Relaxed point defects in AsV3Ag4Hg4O16 (Cmc21)

Each is one defect in a periodic cell, named by the atoms that it adds and removes. Nearby atoms may have rearranged, and its site needn't be the most stable one. Unless it was free, the lattice is the bulk crystal's, which may come from another functional.

One interstitial V atom (Ag16As4Hg16O64V13, charge +4, atomic moments summing to 0.9 μB), loosely relaxed in r2SCAN:
113
Lattice="0 -10.8988 0 7.1633 -5.4494 10.1892 -7.1633 -5.4494 10.1892" pbc="T T T"
O 0.149 -2.303 0.514
O -0.273 -10.572 1.387
As -0.637 -1.293 1.668
O -0.006 -5.348 1.824
V -0.109 -7.091 1.978
O -0.383 -1.818 3.246
O -0.012 -7.487 3.654
Ag 0.226 -4.004 3.738
Ag 0.034 -9.791 3.765
O 2.179 -10.586 3.938
O -2.196 -10.366 4.034
O -1.954 -5.079 4.005
O 2.32 -4.966 3.984
Hg 1.759 -6.852 5.043
Hg 1.819 -12.264 5.095
Hg -1.806 -12.119 5.277
Hg -1.728 -6.833 5.324
O 1.386 -14.052 6.101
O 1.428 -8.703 6.222
O -1.416 -14.029 6.3
O -1.441 -8.664 6.502
O 3.537 -6.358 6.54
O 0.022 -5.578 6.489
Ag 3.564 -3.95 6.478
O 3.757 -12.288 6.567
O 0.023 -11.041 6.61
O -3.679 -11.728 6.747
Ag -3.773 -9.336 6.737
Ag 3.569 -9.45 6.838
O -3.624 -6.278 6.781
Ag -3.536 -3.914 6.777
V 0.013 -3.905 6.873
As 0.044 -9.366 6.97
V 3.889 -12.194 8.292
V 3.633 -6.404 8.25
Ag -0.177 -12.35 8.479
V -3.656 -11.968 8.502
V -3.61 -6.563 8.496
O 0.078 -14.567 8.609
O 5.485 -11.888 8.735
O 2.914 -10.767 8.713
O 0.2 -9.089 8.653
Ag -0.021 -6.71 8.685
O 4.957 -5.465 8.742
O -3.714 -13.644 8.917
O -3.637 -8.248 8.927
O 2.182 -5.853 8.935
O 3.394 -13.655 9.045
O 3.886 -8.058 9.001
O -2.137 -11.336 9.07
O -4.947 -11.1 9.195
O -5.053 -5.916 9.151
O -2.175 -5.826 9.16
Hg -1.78 -9.485 10.024
Hg -1.852 -14.842 10.134
Hg 6.511 -10.255 10.121
Hg -5.491 -15.005 10.194
Hg 1.817 -15.011 10.247
Hg 5.257 -14.76 10.188
Hg 1.483 -10.604 10.16
Hg -5.138 -8.748 10.727
V 3.65 -8.177 10.748
O 1.268 -13.061 11.144
O 1.886 -7.982 11.172
O -1.099 -7.817 11.181
O -5.953 -13.222 11.299
O 4.832 -6.917 11.418
O -1.565 -13.173 11.474
O 5.55 -13.056 11.514
O 0.382 -16.424 11.585
O -0.04 -10.793 11.632
O -3.631 -9.938 11.634
O -3.676 -15.485 11.704
Ag -3.83 -12.298 11.686
O 4.182 -9.609 11.655
Ag -3 -6.735 11.831
V 0.354 -7.188 11.859
O 3.443 -14.996 12.01
As -0.09 -12.498 11.999
Ag 3.413 -12.337 12
Ag 2.962 -17.454 12.907
V -3.61 -15.216 13.426
V -3.476 -9.722 13.405
V 3.885 -9.746 13.489
O 2.465 -10.694 13.602
O 0.308 -7.433 13.554
V 3.548 -14.942 13.739
O 0.093 -12.781 13.659
Ag 0.024 -15.199 13.779
O -3.703 -13.542 13.788
Ag 0.214 -9.738 13.824
O -3.391 -8.044 13.751
O -2.127 -15.945 13.932
O -2.038 -10.55 13.852
O 3.661 -8.237 14.243
O 2.168 -15.816 14.337
O 3.541 -13.337 14.386
Hg -1.707 -17.778 15.146
Hg -1.88 -12.327 15.054
Hg 1.786 -12.075 15.362
Hg 1.688 -17.732 15.629
O -1.632 -14.146 16.146
O 1.421 -8.998 16.1
O -1.367 -8.864 16.153
O -0.108 -16.522 16.419
O 1.209 -14.039 16.451
O -0.006 -11.234 16.639
V -0.219 -14.843 16.879
As -0.003 -9.537 16.911
O 0.037 -20.02 18.558
Ag 0.555 -17.791 18.65
O -0.457 -14.596 18.58
Ag -0.13 -12.27 18.698

One interstitial As atom (Ag16As5Hg16O64V12, charge +3), loosely relaxed in r2SCAN:
113
Lattice="0 -10.8988 0 7.1633 -5.4494 10.1892 -7.1633 -5.4494 10.1892" pbc="T T T"
O -0.011 -5.273 1.101
O 0.018 -10.539 1.254
V -0.096 -6.849 1.742
As -0.072 -1.27 1.743
Ag 1.006 -3.522 3.164
Ag -0.016 -9.516 3.365
O -0.077 -12.239 3.461
O -0.282 -6.649 3.564
O 2.17 -10.398 3.932
O -2.352 -10.341 4.008
O 2.349 -5.243 4.123
As -0.619 -5.044 4.247
O -2.374 -5.148 4.355
Hg 1.868 -12.19 5.118
Hg -1.794 -12.116 5.085
Hg 1.983 -7.14 5.113
O -0.577 -8.739 5.445
Hg -2.234 -7.582 5.803
O -0.218 -5.46 5.95
O 1.426 -14.034 6.31
O -1.366 -13.899 6.289
O 1.837 -8.809 6.483
O 0.174 -11.142 6.552
O -3.531 -11.914 6.723
O 3.616 -11.926 6.705
O -3.728 -6.432 6.675
O 3.659 -6.397 6.692
Ag -3.507 -4.062 6.654
Ag 3.587 -4.048 6.729
Ag -4.012 -9.771 6.826
As 0.285 -9.466 6.77
Ag 3.948 -9.638 6.865
V -0.012 -3.849 6.86
O -0.294 -8.943 8.268
V 3.56 -12.1 8.444
V 3.617 -6.625 8.415
V -3.535 -12.239 8.453
V -3.671 -6.745 8.458
O -0.045 -14.775 8.561
Ag 0.053 -12.293 8.726
O -3.54 -13.935 8.835
O -3.672 -8.435 8.843
Ag -0.003 -6.699 8.781
O 3.49 -13.762 8.884
O 3.734 -8.281 8.894
O 2.127 -11.255 9.017
O -2.221 -6.026 9.025
O 2.125 -5.947 8.988
O 4.977 -5.766 9.031
O -4.922 -11.523 9.144
O -2.102 -11.507 9.095
O 4.966 -11.387 9.091
O -5.042 -5.993 9.085
Hg -1.803 -15.095 10.227
Hg 1.764 -15.062 10.207
Hg -5.329 -14.902 10.17
Hg 5.299 -14.873 10.165
Hg -1.808 -9.68 10.166
Hg 1.813 -9.551 10.156
Hg -5.368 -9.479 10.155
Hg 5.387 -9.405 10.189
O 1.363 -13.152 11.21
O -1.432 -7.856 11.24
O 1.446 -7.832 11.271
O 5.694 -7.464 11.336
O -1.459 -13.249 11.378
O 5.673 -13.122 11.394
O -0.034 -16.324 11.455
O -5.814 -7.592 11.5
O -5.844 -13.166 11.618
O -0.057 -10.826 11.552
O -3.627 -15.484 11.72
Ag -3.605 -12.365 11.712
O 3.482 -15.349 11.806
Ag 3.468 -12.321 11.806
O -3.708 -10.006 11.805
Ag -3.502 -6.945 11.811
Ag 3.491 -6.809 11.797
As -0.038 -12.482 11.929
O 3.798 -9.989 11.875
V -0.019 -7.088 11.885
V -3.554 -15.199 13.459
V 3.4 -15.104 13.532
V -3.505 -9.847 13.538
V 3.546 -9.683 13.548
O -0.036 -18.164 13.606
O 0.033 -12.788 13.615
Ag -0.031 -9.549 13.604
Ag -0.106 -15.143 13.705
O -3.49 -13.525 13.853
O 3.61 -8.033 13.927
O 3.385 -13.434 13.991
O -2.01 -10.532 14.043
O 2.05 -10.335 14.014
O -3.6 -8.182 13.979
O -2.177 -16.02 14.112
O 2.007 -15.935 14.159
Hg 1.674 -12.177 15.21
Hg -1.73 -17.76 15.32
Hg 1.724 -17.728 15.29
Hg -1.732 -12.243 15.291
O 1.493 -19.523 16.44
O -1.367 -14.03 16.408
O -1.369 -19.554 16.483
O 1.407 -14.007 16.462
O 0.094 -11.002 16.734
O 0.025 -16.454 16.754
V 0.017 -14.778 17.117
As 0.077 -9.339 17.089
O 0.092 -19.934 18.782
Ag -0.011 -17.543 18.928
O 0.027 -14.482 18.86
Ag -0.086 -12.134 18.87

O in place of one Ag atom (Ag15As4Hg16O65V12, charge +1), loosely relaxed in r2SCAN:
112
Lattice="0 -10.8988 0 7.1633 -5.4494 10.1892 -7.1633 -5.4494 10.1892" pbc="T T T"
O 0.002 -10.791 1.071
O -0.015 -5.385 1.288
V -0.038 -7.016 1.785
As 0.014 -1.448 1.769
O 0.069 -12.096 3.464
Ag 0.054 -9.664 3.507
O -0.11 -7.334 3.542
O -1.84 -4.162 3.731
O -2.221 -10.442 3.922
O 2.287 -5.059 4.012
O 2.245 -10.349 4.056
O -2.643 -4.874 4.692
Hg 1.859 -12.337 5.005
Hg -1.721 -12.153 5.091
Hg -1.742 -6.964 5.119
Hg 1.703 -6.797 5.111
O 1.478 -14.123 6.236
O -1.367 -13.869 6.296
O -1.434 -8.845 6.257
O 1.398 -8.588 6.321
O 0.146 -11.087 6.547
O -0.1 -5.544 6.466
O -3.678 -11.809 6.621
O 3.597 -11.836 6.644
Ag 3.605 -9.478 6.639
Ag 3.621 -4.058 6.642
Ag -3.671 -9.479 6.713
O -3.472 -6.423 6.71
O 3.588 -6.416 6.66
Ag -3.341 -3.998 6.693
As 0.027 -9.432 6.906
V 0.024 -3.879 6.865
V -3.607 -12.176 8.333
V 3.615 -12.103 8.375
V -3.519 -6.72 8.436
V 3.604 -6.693 8.386
O 0.041 -14.56 8.595
O -3.606 -13.906 8.631
O -0.022 -9.117 8.596
Ag 0.047 -6.709 8.649
Ag 0.026 -12.2 8.71
O 3.615 -13.78 8.776
O -3.567 -8.401 8.842
O 3.635 -8.361 8.822
O -2.174 -11.463 8.96
O 2.186 -11.39 9.048
O 5.017 -11.332 9.018
O 2.187 -5.942 9.041
O 5.015 -5.946 9.038
O -4.976 -11.48 9.095
O -4.925 -5.962 9.054
O -2.106 -5.977 9.113
Hg 5.361 -14.975 10.099
Hg 1.82 -9.568 10.142
Hg -1.729 -15.065 10.238
Hg -5.315 -14.992 10.164
Hg 1.78 -15 10.177
Hg -1.828 -9.625 10.17
Hg 5.45 -9.489 10.232
Hg -5.415 -9.578 10.28
O 1.388 -7.764 11.244
O -1.451 -13.193 11.296
O 5.724 -13.195 11.292
O -5.768 -13.232 11.403
O 1.405 -13.182 11.355
O -1.436 -7.787 11.368
O -0.05 -10.821 11.524
O -5.737 -7.733 11.511
O -0.004 -16.261 11.614
O 5.741 -7.73 11.568
Ag 3.541 -6.793 11.596
O 3.548 -15.354 11.742
Ag 3.59 -12.288 11.74
O -3.62 -9.972 11.744
O 3.63 -9.949 11.735
O -3.571 -15.431 11.794
Ag -3.633 -12.333 11.772
Ag -3.55 -6.886 11.785
As -0.034 -12.473 11.941
V -0.005 -7.047 11.971
V 3.496 -9.539 13.42
V -3.522 -15.113 13.521
V 3.56 -15.083 13.47
V -3.56 -9.712 13.493
O -0.052 -12.739 13.633
Ag 0.004 -9.672 13.686
O 3.173 -7.919 13.71
O 0.039 -7.337 13.708
Ag -0.004 -15.125 13.805
O -3.513 -13.44 13.906
O 3.656 -13.407 13.894
O 2.086 -10.48 13.938
O -3.558 -8.04 13.956
O 2.128 -15.754 14.146
O -2.088 -10.425 14.06
O -2.099 -15.877 14.172
Hg 1.828 -12.157 15.249
Hg -1.745 -17.72 15.298
Hg 1.708 -17.664 15.303
Hg -1.797 -12.228 15.282
O 1.516 -19.65 16.369
O -1.346 -19.551 16.433
O 1.431 -13.937 16.423
O -1.396 -14.037 16.482
O 0.083 -16.408 16.683
O 0.006 -11.051 16.736
V 0.048 -14.733 17.098
As 0.08 -9.38 17.05
O 0.086 -19.926 18.732
O 0.077 -14.501 18.844
Ag -0.01 -17.534 18.896
Ag 0.044 -12.142 18.905

O in place of one Ag atom (Ag15As4Hg16O65V12, charge -1), loosely relaxed in r2SCAN:
112
Lattice="0 -10.8988 0 7.1633 -5.4494 10.1892 -7.1633 -5.4494 10.1892" pbc="T T T"
O 0.016 -5.388 1.19
O -0.02 -10.75 1.27
V -0.013 -6.999 1.757
As 0.007 -1.479 1.799
O 0.062 -12.379 3.497
Ag 0.008 -9.614 3.499
O -0.052 -7.206 3.503
O -1.808 -4.15 3.636
O -2.201 -10.56 3.87
O 2.209 -10.38 3.961
O 2.326 -5.019 4.073
O -2.601 -4.927 4.635
Hg 1.849 -12.331 5.02
Hg -1.756 -12.306 5.052
Hg -1.7 -6.928 5.123
Hg 1.719 -6.794 5.112
O -1.387 -8.856 6.167
O 1.469 -14.111 6.294
O -1.359 -13.95 6.344
O 1.439 -8.634 6.267
O 0.153 -11.106 6.52
O -0.039 -5.585 6.484
O -3.623 -11.845 6.638
Ag 3.637 -9.493 6.638
O 3.59 -11.851 6.655
Ag -3.633 -9.489 6.687
O -3.482 -6.547 6.731
O 3.604 -6.446 6.667
Ag 3.586 -4.084 6.658
Ag -3.539 -4.13 6.752
As 0.053 -9.449 6.86
V 0.028 -3.909 6.898
V -3.572 -12.142 8.365
V 3.604 -12.11 8.386
V 3.617 -6.699 8.394
O -0.009 -9.11 8.543
V -3.551 -6.72 8.455
O 0.043 -14.594 8.648
Ag 0.016 -12.235 8.669
Ag 0.03 -6.729 8.651
O -3.551 -13.823 8.781
O 3.595 -13.782 8.813
O 3.644 -8.369 8.838
O -3.606 -8.387 8.92
O -2.141 -11.383 8.965
O 2.178 -11.379 9.028
O 5.005 -11.34 9.031
O 2.203 -5.954 9.034
O -4.974 -5.914 9.017
O 5.026 -5.938 9.042
O -4.957 -11.413 9.073
O -2.141 -5.971 9.104
Hg 5.357 -14.99 10.14
Hg 1.803 -9.56 10.138
Hg -5.337 -15.016 10.181
Hg -1.761 -14.99 10.198
Hg 1.779 -14.979 10.187
Hg -1.819 -9.595 10.186
Hg 5.436 -9.522 10.243
Hg -5.398 -9.553 10.256
O 1.373 -7.733 11.235
O 5.729 -13.204 11.327
O -1.44 -13.106 11.301
O -1.444 -7.761 11.349
O -5.75 -13.25 11.383
O 1.41 -13.115 11.357
O -5.742 -7.663 11.387
O -0.021 -16.214 11.53
O -0.023 -10.746 11.547
O 5.74 -7.705 11.467
Ag 3.537 -6.843 11.604
O 3.524 -15.392 11.724
O 3.575 -9.964 11.744
O -3.527 -15.397 11.778
Ag -3.639 -12.304 11.792
Ag 3.605 -12.285 11.824
O -3.619 -9.962 11.783
Ag -3.56 -6.858 11.769
As -0.023 -12.401 11.948
V -0.016 -6.99 11.938
V 3.523 -9.566 13.45
V 3.583 -15.158 13.464
V -3.536 -15.115 13.511
V -3.533 -9.687 13.52
O -0.044 -12.697 13.635
O 0.023 -18.115 13.671
Ag 0.052 -9.544 13.693
O 3.182 -7.938 13.748
Ag -0.001 -15.069 13.757
O 3.708 -13.493 13.893
O -3.541 -13.444 13.928
O -3.54 -8.003 13.948
O 2.107 -10.5 14.007
O 2.143 -15.803 14.139
O -2.057 -10.392 14.078
O -2.128 -15.879 14.179
Hg -1.744 -17.711 15.295
Hg 1.734 -17.664 15.319
Hg -1.792 -12.217 15.262
Hg 1.847 -12.18 15.255
O 1.428 -19.587 16.414
O -1.387 -14.041 16.441
O 1.446 -13.961 16.406
O -1.419 -19.524 16.47
O 0.068 -16.428 16.668
O -0.036 -11.025 16.725
V 0.047 -14.752 17.068
As 0.008 -9.361 17.069
O 0.025 -19.949 18.757
O 0.052 -14.521 18.802
Ag 0.014 -17.565 18.92
Ag 0.028 -12.184 18.866

O in place of one Ag atom (Ag15As4Hg16O65V12, charge -3), relaxed in r2SCAN:
112
Lattice="0 -10.8988 0 7.1633 -5.4494 10.1892 -7.1633 -5.4494 10.1892" pbc="T T T"
O -0.002 -10.816 0.859
O -0.001 -5.436 1.191
V 0 -7.058 1.714
As -0.002 -1.347 1.79
O -0.005 -11.762 3.428
O 0 -7.291 3.456
Ag 0.002 -9.514 3.558
O -2.393 -10.472 3.828
O 2.392 -10.482 3.814
O -0.003 -3.695 3.974
O -2.478 -4.975 4.247
O 2.471 -4.969 4.25
Hg -1.856 -12.246 4.957
Hg 1.857 -12.244 4.952
Hg -1.767 -6.875 5.05
Hg 1.766 -6.876 5.049
V 0.002 -3.87 5.588
O 0.003 -5.568 6.071
O -1.418 -13.898 6.233
O 1.421 -13.891 6.229
O -1.409 -8.753 6.169
O 1.401 -8.765 6.153
O 3.691 -11.823 6.65
O -0.009 -11.064 6.631
Ag -3.594 -9.497 6.645
O -3.649 -6.568 6.618
O 3.638 -6.569 6.618
O -3.684 -11.824 6.653
Ag 3.587 -9.497 6.654
Ag -3.406 -4.145 6.672
Ag 3.41 -4.144 6.668
As -0.002 -9.397 6.913
Ag 0.002 -12.64 8.273
V -3.608 -12.133 8.382
V 3.609 -12.134 8.379
V -3.608 -6.826 8.372
V 3.601 -6.825 8.371
Ag -0.005 -6.302 8.362
O 0.004 -8.918 8.553
O -3.594 -13.825 8.749
O 3.592 -13.826 8.746
O -3.674 -8.486 8.887
O 3.67 -8.486 8.888
O -2.179 -6.136 8.918
O 2.17 -6.139 8.918
O 0.003 -14.727 9.028
O -2.183 -11.392 9.015
O 2.183 -11.39 9.005
O -4.997 -11.434 9.09
O 4.995 -11.436 9.094
O -4.959 -5.995 9.056
O 4.951 -5.99 9.052
Hg -5.269 -15.004 10.083
Hg 5.265 -15.002 10.083
Hg -1.785 -9.593 10.171
Hg 1.782 -9.596 10.173
Hg -1.687 -14.94 10.273
Hg 1.688 -14.945 10.278
Hg -5.424 -9.504 10.311
Hg 5.421 -9.505 10.31
O -5.719 -13.267 11.333
O 5.72 -13.269 11.336
O -1.429 -7.78 11.375
O 1.427 -7.78 11.381
O -3.337 -15.337 11.649
O -1.417 -12.95 11.638
O 1.426 -12.94 11.618
O -5.742 -7.667 11.65
O 5.74 -7.668 11.647
O -0.002 -16.295 11.711
O 3.336 -15.34 11.657
Ag -3.624 -12.283 11.706
Ag 3.63 -12.28 11.713
O 0 -10.558 11.667
Ag -3.545 -6.864 11.71
Ag 3.543 -6.865 11.707
O -3.705 -9.928 11.787
O 3.7 -9.923 11.784
V -0.002 -7.054 12.038
As 0.005 -12.197 12.142
V -3.406 -15.092 13.424
V 3.403 -15.093 13.431
V -3.488 -9.657 13.519
V 3.487 -9.65 13.518
Ag 0 -14.896 13.707
O -0.005 -18.114 13.8
O -3.544 -13.45 13.925
O 3.533 -13.449 13.927
O 0.011 -12.505 13.874
O -2.031 -10.447 13.942
O 2.025 -10.425 13.941
Ag -0.008 -9.488 13.906
O -3.404 -7.977 13.947
O 3.414 -7.97 13.95
O -2.03 -15.798 14.137
O 2.026 -15.806 14.143
Hg -1.805 -12.221 15.329
Hg 1.807 -12.21 15.331
Hg -1.749 -17.728 15.357
Hg 1.749 -17.731 15.358
O -1.428 -8.83 16.417
O 1.432 -8.824 16.422
O 1.389 -14.153 16.535
O -1.393 -14.145 16.534
O -0.005 -16.576 16.739
O 0.004 -11.163 16.805
As 0.002 -9.475 17.082
V -0.003 -14.894 17.179
O -0.001 -20 18.754
O -0.002 -14.609 18.941
Ag -0.001 -17.63 18.982
Ag -0.005 -12.242 18.989

O in place of one Hg atom (Ag16As4Hg15O65V12, charge +2), loosely relaxed in r2SCAN:
112
Lattice="0 -10.8988 0 7.1633 -5.4494 10.1892 -7.1633 -5.4494 10.1892" pbc="T T T"
O -0.025 -11.086 1.311
O -0.209 -5.356 1.407
V -0.122 -7.019 1.777
As -0.197 -1.782 1.877
Ag -0.008 -9.661 3.05
O -0.014 -7.333 3.457
O -0.155 -12.804 3.584
Ag -0.076 -4.342 3.702
O 2.135 -10.506 3.775
O -2.045 -10.367 3.767
O 2.106 -4.984 3.961
O -2.225 -5.065 4.078
Hg -1.812 -12.251 5.063
Hg 1.774 -12.186 5.087
Hg 1.803 -6.795 5.091
Hg -1.789 -6.797 5.213
O 1.495 -8.674 6.091
O 1.39 -13.981 6.226
O -1.377 -8.624 6.202
O -1.43 -14.169 6.311
O 0.021 -10.991 6.467
Ag -3.581 -9.46 6.512
O 0.099 -5.575 6.53
O -3.41 -11.833 6.567
Ag 3.743 -9.476 6.576
O 3.693 -6.329 6.648
Ag 3.485 -4.014 6.645
O 3.587 -11.849 6.656
As 0.072 -9.327 6.803
O -3.719 -6.29 6.872
V 0.023 -3.902 6.925
Ag -3.567 -4.051 6.998
V -3.412 -12.058 8.318
V 3.577 -12.117 8.379
V 3.745 -6.681 8.375
O 0.119 -9.001 8.478
V -3.538 -6.76 8.533
Ag 0.032 -12.166 8.625
O 0.028 -14.529 8.683
O -3.539 -8.465 8.702
O 3.73 -8.361 8.713
Ag 0.161 -6.659 8.701
O 3.491 -13.794 8.765
O -3.272 -13.681 8.83
O -4.929 -11.427 8.835
O 5.054 -11.455 9.001
O 2.195 -11.319 9.045
O -2.078 -11.195 8.996
O -2.029 -6.111 9.057
O 2.337 -5.986 9.061
O 5.175 -5.94 9.072
O -4.833 -6.169 9.59
Hg -5.417 -9.628 10.027
Hg 5.289 -14.924 10.109
Hg 5.363 -9.603 10.107
Hg -1.752 -15.075 10.177
Hg 1.745 -14.998 10.206
Hg -1.761 -9.462 10.182
Hg 1.82 -9.548 10.188
O -5.513 -12.669 11.223
O -6.177 -13.905 11.257
O -1.396 -13.103 11.282
O 1.399 -7.757 11.288
O 5.562 -13.185 11.364
O 1.394 -13.104 11.405
O -1.432 -7.759 11.374
O 5.532 -7.913 11.484
O 0.014 -16.213 11.55
O -3.787 -10.165 11.623
O -5.949 -8.095 11.579
O 3.492 -15.385 11.715
Ag -3.447 -12.525 11.693
O -0.018 -10.722 11.675
Ag -4.254 -6.735 11.653
O -3.202 -15.789 11.84
Ag 3.516 -12.353 11.819
O 3.579 -10.045 11.83
Ag 3.471 -6.838 11.813
As -0.021 -12.383 12.011
V -0.009 -6.995 11.957
V -3.73 -9.683 13.304
V -3.502 -15.279 13.489
V 3.614 -15.133 13.457
V 3.555 -9.737 13.542
O -3.74 -7.953 13.502
O 0.028 -18.105 13.691
O -3.554 -13.572 13.666
O -0.099 -12.744 13.69
Ag 0.039 -15.139 13.841
Ag -0.071 -9.56 13.764
O 3.584 -13.48 13.912
O -2.293 -10.365 13.947
O 3.573 -8.064 13.91
O 2.265 -15.936 14.192
O 2.087 -10.417 14.172
O -2.2 -15.867 14.457
Hg -1.729 -17.771 15.335
Hg 1.796 -17.733 15.31
Hg 1.79 -12.196 15.291
Hg -1.759 -12.062 15.259
O -1.346 -8.83 16.159
O 1.488 -13.997 16.385
O -1.334 -13.879 16.43
O 1.464 -19.493 16.539
O 0.005 -16.331 16.69
O 0.116 -11.018 16.954
V 0.047 -14.657 17.086
As 0.015 -9.32 17.1
O -0.178 -19.779 18.727
Ag 0.085 -17.485 18.765
O 0.069 -14.353 18.822
Ag 0.246 -11.641 19.239

O in place of one Hg atom (Ag16As4Hg15O65V12, charge -2), loosely relaxed in r2SCAN:
112
Lattice="0 -10.8988 0 7.1633 -5.4494 10.1892 -7.1633 -5.4494 10.1892" pbc="T T T"
O -0.183 -5.347 1.439
O -0.209 -10.832 1.529
V -0.13 -7.002 1.805
As -0.101 -1.58 1.847
Ag -0.004 -9.592 3.491
O -0.026 -1.9 3.539
O -0.153 -7.284 3.582
Ag -0.023 -4.269 3.66
O -2.231 -10.48 3.946
O 2.175 -10.428 3.883
O 2.139 -5.036 3.946
O -2.24 -4.884 3.916
Hg 1.789 -6.893 5.039
Hg -1.838 -12.303 5.069
Hg 1.822 -12.236 5.06
Hg -1.777 -6.815 5.087
O -1.403 -14.099 6.232
O 1.427 -14.075 6.225
O -1.309 -8.75 6.238
O 1.53 -8.699 6.243
O 0.038 -5.606 6.427
O 0.136 -11.094 6.509
O -3.456 -6.435 6.549
Ag -3.54 -9.451 6.553
O 3.609 -11.896 6.683
O -3.573 -11.79 6.651
Ag 3.707 -9.545 6.65
O 3.63 -6.41 6.676
Ag 3.522 -4.079 6.68
Ag -3.616 -4.092 6.793
As 0.109 -9.43 6.864
V 0.021 -3.94 6.862
V -3.506 -6.733 8.317
V 3.618 -12.167 8.412
V -3.44 -12.053 8.382
V 3.634 -6.686 8.408
O 0.028 -14.61 8.604
Ag 0.065 -12.275 8.64
O 0.121 -9.101 8.551
O -3.311 -13.711 8.72
Ag 0.038 -6.715 8.66
O 3.561 -13.843 8.814
O -3.537 -8.414 8.775
O 3.648 -8.363 8.812
O -4.888 -6.014 8.885
O 2.205 -11.408 9.041
O 5.048 -11.447 9.048
O -2.004 -11.255 8.966
O -2.1 -5.974 9
O 2.205 -5.96 9.039
O -4.827 -11.382 9.146
O 5.026 -5.937 9.103
Hg -1.873 -15.011 10.142
Hg -5.363 -9.466 10.11
Hg 1.828 -9.547 10.149
Hg 1.764 -15.002 10.195
Hg 5.434 -14.977 10.237
Hg 5.407 -9.593 10.154
Hg -1.78 -9.485 10.16
O -6.347 -13.401 10.71
O -1.343 -13.119 11.258
O -1.483 -7.713 11.344
O 1.365 -7.695 11.271
O 1.455 -13.128 11.364
O -5.831 -7.684 11.373
O 5.539 -13.209 11.457
O 5.666 -7.83 11.459
O -0.032 -16.188 11.557
Ag -3.383 -12.25 11.646
O 0.043 -10.736 11.594
O -3.694 -9.861 11.724
O 3.528 -9.885 11.734
Ag 3.541 -6.861 11.709
Ag -3.687 -6.788 11.703
O -3.382 -15.396 11.849
O 3.463 -15.423 11.794
Ag 3.55 -12.233 11.823
O -5.497 -12.952 11.851
V -0.035 -6.965 11.948
As 0.033 -12.397 11.951
V 3.513 -15.166 13.519
V -3.521 -15.137 13.529
V -3.644 -9.684 13.456
V 3.511 -9.627 13.47
O -0.019 -12.708 13.64
O 0.007 -18.132 13.672
Ag -0.048 -9.577 13.729
Ag -0.034 -15.082 13.771
O -3.627 -8.025 13.926
O 3.461 -7.959 13.923
O -3.508 -13.457 13.965
O 3.549 -13.501 13.957
O -2.202 -10.456 13.981
O 2.109 -10.432 14.09
O 2.094 -15.886 14.199
O -2.147 -15.885 14.303
Hg -1.769 -17.746 15.289
Hg 1.734 -17.718 15.345
Hg -1.809 -12.25 15.252
Hg 1.806 -12.242 15.27
O -1.457 -8.752 16.244
O 1.379 -19.594 16.422
O 1.459 -14.055 16.45
O -1.359 -14.08 16.464
O -0.034 -11.093 16.527
O 0.068 -16.478 16.844
As -0.063 -9.446 16.972
V 0.054 -14.779 17.145
O -0.138 -20.141 18.64
Ag 0.22 -17.794 18.818
O 0.043 -14.405 18.861
Ag 0.109 -11.906 19.105
